Relaxed crystal structures

Cs2TlInF6 (C2/m), relaxed in r2SCAN:
{"group": "C2/m", "cell": {"a": 11.53, "b": 6.62, "c": 6.759, "beta": 125.24}, "sites": [["Cs", "4i", 0.2483, 0, 0.7465], ["Tl", "2a", 0, 0, 0], ["In", "2d", 0, 0.5, 0.5], ["F", "4i", 0.2823, 0, 0.2304], ["F", "8j", 0.0284, 0.2778, 0.313]]}

KTl2InF6 (P21/c), relaxed in r2SCAN:
{"group": "P2_1/n", "cell": {"a": 6.162, "b": 6.687, "c": 9.09, "beta": 90.07}, "sites": [["In", "2a", 0, 0, 0], ["K", "2d", 0, 0, 0.5], ["Tl", "4e", 0.5093, 0.9575, 0.238], ["F", "4e", 0.071, 0.0528, 0.2212], ["F", "4e", 0.7155, 0.1686, 0.0165], ["F", "4e", 0.1849, 0.2484, 0.9421]]}

Ar2LuInF6 (Fm-3m), relaxed in r2SCAN:
{"group": "Fm-3m", "cell": {"a": 8.529}, "sites": [["Ar", "8c", 0.25, 0.25, 0.25], ["Lu", "4a", 0, 0, 0], ["In", "4b", 0.5, 0.5, 0.5], ["F", "24e", 0.2535, 0, 0]]}

Ne2LuInF6 (Fm-3m), relaxed in r2SCAN:
{"group": "Fm-3m", "cell": {"a": 8.415}, "sites": [["Ne", "8c", 0.25, 0.25, 0.25], ["Lu", "4a", 0, 0, 0], ["In", "4b", 0.5, 0.5, 0.5], ["F", "24e", 0.2533, 0, 0]]}

Na2TlInF6 (Pc), relaxed in r2SCAN:
{"group": "Pn", "cell": {"a": 5.905, "b": 6.068, "c": 8.343, "beta": 89.85}, "sites": [["In", "2a", 0, 0.247, 0], ["Na", "2a", -0.0011, 0.2399, 0.5064], ["Tl", "2a", 0.5066, 0.2347, 0.255], ["Na", "2a", 0.4723, 0.3104, 0.7535], ["F", "2a", 0.0651, 0.2991, 0.2419], ["F", "2a", 0.8665, 0.2364, 0.7684], ["F", "2a", 0.7555, 0.4885, 0.0451], ["F", "2a", 0.2834, 0.0573, 0.9404], ["F", "2a", 0.2315, 0.4982, 0.9474], ["F", "2a", 0.8248, 0.9615, 0.0614]]}
